Relaxed structures from a DFT study of a free-standing 0.83 nm diameter [110] nanowire of Nb (Im-3m); 14 atoms per repeat

They can include metastable forms, forms that only their symmetry keeps from distorting, and reference structures, such as a clean host or a free molecule. Many lattices were held, and may come from another functional.

A wire (14 Nb atoms), relaxed in PBEsol:
14
Lattice="4.695 0 0 0 19.3 0 0 -9.65 16.7143" pbc="T F F"
Nb 2.347 4.071 6.118
Nb 0 5.579 6.118
Nb 0 2.433 6.293
Nb 2.347 7.217 6.293
Nb 0 1.033 8.357
Nb 2.348 2.419 8.357
Nb 0 4.06 8.357
Nb 2.348 5.59 8.357
Nb 0 7.231 8.357
Nb 2.347 8.617 8.357
Nb 0 2.433 10.421
Nb 2.347 7.217 10.421
Nb 2.347 4.071 10.597
Nb 0 5.579 10.597

A wire (14 Nb atoms), relaxed in r2SCAN:
14
Lattice="4.695 0 0 0 19.3 0 0 -9.65 16.7143" pbc="T F F"
Nb 2.347 4.076 6.076
Nb 0 5.574 6.076
Nb 0 2.386 6.277
Nb 2.347 7.264 6.277
Nb 0 0.981 8.357
Nb 2.347 2.397 8.357
Nb 0 4.042 8.357
Nb 2.347 5.608 8.357
Nb 0 7.253 8.357
Nb 2.347 8.669 8.357
Nb 0 2.386 10.437
Nb 2.347 7.264 10.437
Nb 2.347 4.076 10.638
Nb 0 5.574 10.638

A wire (14 Nb atoms, net moment 1.6 μB), relaxed in r2SCAN:
14
Lattice="4.695 0 0 0 19.3 0 0 -9.65 16.7143" pbc="T F F"
Nb 2.348 4.074 6.086
Nb 0 5.576 6.086
Nb 0 2.389 6.273
Nb 2.347 7.261 6.273
Nb 0 0.981 8.357
Nb 2.347 2.398 8.357
Nb 0 4.041 8.357
Nb 2.347 5.609 8.357
Nb 0 7.252 8.357
Nb 2.347 8.669 8.357
Nb 0 2.389 10.441
Nb 2.347 7.261 10.442
Nb 2.348 4.074 10.628
Nb 0 5.576 10.628
